Relaxed structures from a DFT study of acetylacetone (enol) adsorbed on bare Ta(110)

They can include metastable forms and reference structures, such as a clean host or a free molecule. Learned potentials proposed many of the starting structures, and made any amorphous part.

A slab (C5H8O2Ta64), relaxed in r2SCAN+rVV10 with the first 32 atoms held:
79
Lattice="11.4097 0 0 -3.8032 10.7572 0 0 0 28" pbc="T T F"
Ta 0.951 1.345 5
Ta 3.803 1.345 5
Ta 6.656 1.345 5
Ta 9.508 1.345 5
Ta 0 4.034 5
Ta 2.852 4.034 5
Ta 5.705 4.034 5
Ta 8.557 4.034 5
Ta -0.951 6.723 5
Ta 1.902 6.723 5
Ta 4.754 6.723 5
Ta 7.606 6.723 5
Ta -1.902 9.412 5
Ta 0.951 9.412 5
Ta 3.803 9.412 5
Ta 6.656 9.412 5
Ta 0 0 7.329
Ta 2.852 0 7.329
Ta 5.705 0 7.329
Ta 8.557 0 7.329
Ta -0.951 2.689 7.329
Ta 1.902 2.689 7.329
Ta 4.754 2.689 7.329
Ta 7.606 2.689 7.329
Ta -1.902 5.379 7.329
Ta 0.951 5.379 7.329
Ta 3.803 5.379 7.329
Ta 6.656 5.379 7.329
Ta -2.852 8.068 7.329
Ta 0 8.068 7.329
Ta 2.852 8.068 7.329
Ta 5.705 8.068 7.329
Ta 0.947 1.335 9.631
Ta 3.793 1.338 9.631
Ta 9.502 1.348 9.638
Ta 6.642 1.361 9.647
Ta 0.004 4.03 9.647
Ta 8.557 4.047 9.65
Ta -0.953 6.722 9.648
Ta 7.609 6.749 9.616
Ta -1.901 9.41 9.632
Ta 6.653 9.41 9.617
Ta 2.861 4.03 9.656
Ta 5.702 4.049 9.699
Ta 1.898 6.727 9.659
Ta 4.767 6.726 9.659
Ta 0.953 9.411 9.652
Ta 3.789 9.42 9.662
Ta 1.873 2.713 11.846
Ta 2.825 0.018 11.868
Ta 5.674 0.021 11.894
Ta 8.53 0.047 11.875
Ta -0.93 2.657 11.886
Ta 7.657 2.675 11.861
Ta -1.866 5.335 11.912
Ta 0.893 5.439 11.863
Ta -2.818 8.048 11.877
Ta -0.041 8.107 11.903
Ta 2.77 8.124 11.942
Ta 5.713 8.114 11.943
Ta 7.581 10.724 11.863
Ta 4.723 2.606 12.043
Ta 3.793 5.341 12.025
Ta 6.728 5.486 11.976
O 4.134 7.173 13.263
C 5.419 5.278 13.773
C 5.442 6.755 13.779
C 4.234 4.485 14.116
H 6.401 4.801 14.057
O 4.616 3.071 14.166
H 5.317 2.9 14.815
H 5.848 8.593 14.865
C 5.809 7.514 15.034
H 3.04 5.863 15.236
H 2.479 4.191 15.308
C 3.367 4.824 15.295
H 6.799 7.192 15.36
H 5.082 7.313 15.829
H 3.913 4.687 16.24

A slab (C5H8O2Ta64), relaxed in r2SCAN+rVV10 with the first 32 atoms held:
79
Lattice="11.4097 0 0 -3.8032 10.7572 0 0 0 28" pbc="T T F"
Ta 0.951 1.345 5
Ta 3.803 1.345 5
Ta 6.656 1.345 5
Ta 9.508 1.345 5
Ta 0 4.034 5
Ta 2.852 4.034 5
Ta 5.705 4.034 5
Ta 8.557 4.034 5
Ta -0.951 6.723 5
Ta 1.902 6.723 5
Ta 4.754 6.723 5
Ta 7.606 6.723 5
Ta -1.902 9.412 5
Ta 0.951 9.412 5
Ta 3.803 9.412 5
Ta 6.656 9.412 5
Ta 0 0 7.329
Ta 2.852 0 7.329
Ta 5.705 0 7.329
Ta 8.557 0 7.329
Ta -0.951 2.689 7.329
Ta 1.902 2.689 7.329
Ta 4.754 2.689 7.329
Ta 7.606 2.689 7.329
Ta -1.902 5.379 7.329
Ta 0.951 5.379 7.329
Ta 3.803 5.379 7.329
Ta 6.656 5.379 7.329
Ta -2.852 8.068 7.329
Ta 0 8.068 7.329
Ta 2.852 8.068 7.329
Ta 5.705 8.068 7.329
Ta 0.955 1.355 9.627
Ta 3.815 1.352 9.632
Ta 9.505 1.353 9.639
Ta -0.01 4.036 9.635
Ta 2.853 4.03 9.612
Ta -0.959 6.71 9.635
Ta 1.884 6.707 9.623
Ta -1.884 9.418 9.628
Ta 0.956 9.418 9.642
Ta 6.686 9.43 9.595
Ta 6.661 1.335 9.657
Ta 5.696 4.029 9.653
Ta 8.54 4.021 9.651
Ta 4.761 6.723 9.722
Ta 7.603 6.712 9.679
Ta 3.818 9.411 9.726
Ta 2.844 0.04 11.88
Ta 5.655 0.011 11.887
Ta 4.799 2.638 11.878
Ta -0.921 2.663 11.893
Ta 1.921 2.712 11.869
Ta 7.658 2.66 11.913
Ta 9.533 5.302 11.873
Ta 0.886 5.392 11.889
Ta -2.758 8.056 11.869
Ta -0.06 8.09 11.881
Ta 5.869 8.215 11.908
Ta -3.784 10.755 11.852
Ta 8.567 0.051 11.963
Ta 3.747 5.34 11.973
Ta 6.582 5.37 12.009
Ta 2.703 7.987 11.95
O 6.243 6.821 13.472
O 4.837 9.148 13.706
C 5.074 6.071 13.811
C 3.781 6.861 13.774
C 3.588 8.36 13.935
H 3.073 6.371 14.447
H 5.436 9.145 14.475
H 6.217 4.691 15.011
C 5.301 5.284 15.082
C 2.946 8.828 15.209
H 2.742 9.901 15.169
H 4.471 4.596 15.253
H 1.994 8.314 15.35
H 5.388 5.954 15.946
H 3.58 8.615 16.083

The free adsorbate (C5H8O2), relaxed in r2SCAN+rVV10:
15
C5H8O2
C 1.45 2.057 -0.124
C 0.221 1.174 -0.06
O -0.896 1.67 -0.044
C 0.505 -0.259 -0.022
C -0.406 -1.257 0.059
C -1.88 -1.127 0.127
O -0.028 -2.555 0.089
H 2.104 1.863 0.729
H 1.152 3.102 -0.131
H 2.028 1.833 -1.024
H 1.555 -0.54 -0.059
H -2.247 -1.661 1.006
H -2.169 -0.083 0.16
H -2.323 -1.611 -0.747
H 0.934 -2.607 0.039

A slab (C5H8O2Ta64), relaxed in rev-vdW-DF2 with the first 32 atoms held:
79
Lattice="11.4314 0 0 -3.8105 10.7776 0 0 0 28.0532" pbc="T T F"
Ta 0.953 1.348 5.01
Ta 3.81 1.348 5.01
Ta 6.669 1.348 5.01
Ta 9.526 1.348 5.01
Ta 0 4.042 5.01
Ta 2.857 4.042 5.01
Ta 5.716 4.042 5.01
Ta 8.573 4.042 5.01
Ta -0.953 6.736 5.01
Ta 1.906 6.736 5.01
Ta 4.763 6.736 5.01
Ta 7.621 6.736 5.01
Ta -1.906 9.43 5.01
Ta 0.953 9.43 5.01
Ta 3.81 9.43 5.01
Ta 6.669 9.43 5.01
Ta 0 0 7.343
Ta 2.857 0 7.343
Ta 5.716 0 7.343
Ta 8.573 0 7.343
Ta -0.953 2.694 7.343
Ta 1.906 2.694 7.343
Ta 4.763 2.694 7.343
Ta 7.621 2.694 7.343
Ta -1.906 5.389 7.343
Ta 0.953 5.389 7.343
Ta 3.81 5.389 7.343
Ta 6.669 5.389 7.343
Ta -2.857 8.083 7.343
Ta 0 8.083 7.343
Ta 2.857 8.083 7.343
Ta 5.716 8.083 7.343
Ta 3.807 1.339 9.649
Ta 7.622 6.757 9.641
Ta -1.905 9.426 9.649
Ta 6.667 9.429 9.634
Ta 0.95 1.34 9.652
Ta 6.656 1.363 9.664
Ta 9.521 1.354 9.657
Ta 0.005 4.039 9.664
Ta 2.868 4.035 9.676
Ta 5.715 4.055 9.718
Ta 8.571 4.056 9.673
Ta -0.954 6.735 9.664
Ta 1.902 6.738 9.681
Ta 4.774 6.739 9.681
Ta 0.954 9.428 9.671
Ta 3.799 9.436 9.68
Ta 2.834 0.015 11.883
Ta 5.686 0.021 11.911
Ta 8.552 0.039 11.89
Ta -0.928 2.667 11.903
Ta 1.879 2.723 11.869
Ta 7.663 2.682 11.885
Ta -1.871 5.351 11.927
Ta 0.902 5.441 11.889
Ta -2.824 8.058 11.892
Ta -0.037 8.116 11.919
Ta 7.598 10.743 11.88
Ta 4.761 2.609 12.036
Ta 6.732 5.478 12.006
Ta 2.781 8.144 11.957
Ta 5.726 8.122 11.959
Ta 3.792 5.365 12.051
O 4.155 7.207 13.305
C 5.403 5.286 13.815
C 5.463 6.765 13.82
H 6.364 4.769 14.114
O 4.473 3.108 14.172
C 4.174 4.546 14.16
H 5.118 2.864 14.873
H 5.919 8.606 14.902
C 5.862 7.52 15.072
H 3.059 5.98 15.314
H 2.413 4.325 15.377
C 3.338 4.918 15.356
H 6.859 7.179 15.387
H 5.141 7.332 15.888
H 3.891 4.743 16.302

A slab (C5H8O2Ta64), relaxed in vdW-DF2 with the first 32 atoms held:
79
Lattice="11.7143 0 0 -3.9048 11.0444 0 0 0 28.7476" pbc="T T F"
Ta 0.976 1.381 5.134
Ta 3.905 1.381 5.134
Ta 6.834 1.381 5.134
Ta 9.762 1.381 5.134
Ta 0 4.142 5.134
Ta 2.928 4.142 5.134
Ta 5.857 4.142 5.134
Ta 8.786 4.142 5.134
Ta -0.976 6.902 5.134
Ta 1.953 6.902 5.134
Ta 4.881 6.902 5.134
Ta 7.809 6.902 5.134
Ta -1.953 9.663 5.134
Ta 0.976 9.663 5.134
Ta 3.905 9.663 5.134
Ta 6.834 9.663 5.134
Ta 0 0 7.525
Ta 2.928 0 7.525
Ta 5.857 0 7.525
Ta 8.786 0 7.525
Ta -0.976 2.761 7.525
Ta 1.953 2.761 7.525
Ta 4.881 2.761 7.525
Ta 7.809 2.761 7.525
Ta -1.953 5.523 7.525
Ta 0.976 5.523 7.525
Ta 3.905 5.523 7.525
Ta 6.834 5.523 7.525
Ta -2.928 8.283 7.525
Ta 0 8.283 7.525
Ta 2.928 8.283 7.525
Ta 5.857 8.283 7.525
Ta 0.97 1.369 9.89
Ta 3.9 1.372 9.885
Ta 6.819 1.397 9.901
Ta 9.754 1.388 9.894
Ta 0.004 4.137 9.903
Ta 2.937 4.133 9.913
Ta 8.779 4.159 9.908
Ta -0.977 6.901 9.903
Ta 1.952 6.905 9.921
Ta 4.896 6.911 9.916
Ta 7.809 6.925 9.879
Ta -1.95 9.66 9.889
Ta 0.979 9.661 9.91
Ta 3.893 9.67 9.919
Ta 6.835 9.665 9.869
Ta 5.849 4.157 9.971
Ta 1.918 2.787 12.148
Ta 2.907 0.022 12.171
Ta 5.826 0.022 12.201
Ta 8.764 0.048 12.177
Ta -0.961 2.726 12.191
Ta 7.843 2.762 12.162
Ta -1.923 5.482 12.212
Ta 0.927 5.576 12.173
Ta -2.898 8.256 12.18
Ta -0.038 8.318 12.207
Ta 5.881 8.336 12.249
Ta 2.84 8.355 12.245
Ta 7.781 11 12.173
Ta 4.866 2.658 12.341
Ta 3.876 5.495 12.349
Ta 6.899 5.624 12.297
O 4.244 7.401 13.61
C 5.551 5.496 14.193
C 5.569 6.984 14.178
O 4.61 3.275 14.5
C 4.292 4.755 14.503
H 6.471 5.037 14.613
H 5.226 3.027 15.221
H 5.923 8.834 15.297
C 5.907 7.753 15.456
C 3.479 5.077 15.744
H 3.188 6.129 15.742
H 2.57 4.474 15.775
H 6.899 7.45 15.797
H 5.179 7.531 16.245
H 4.057 4.886 16.662
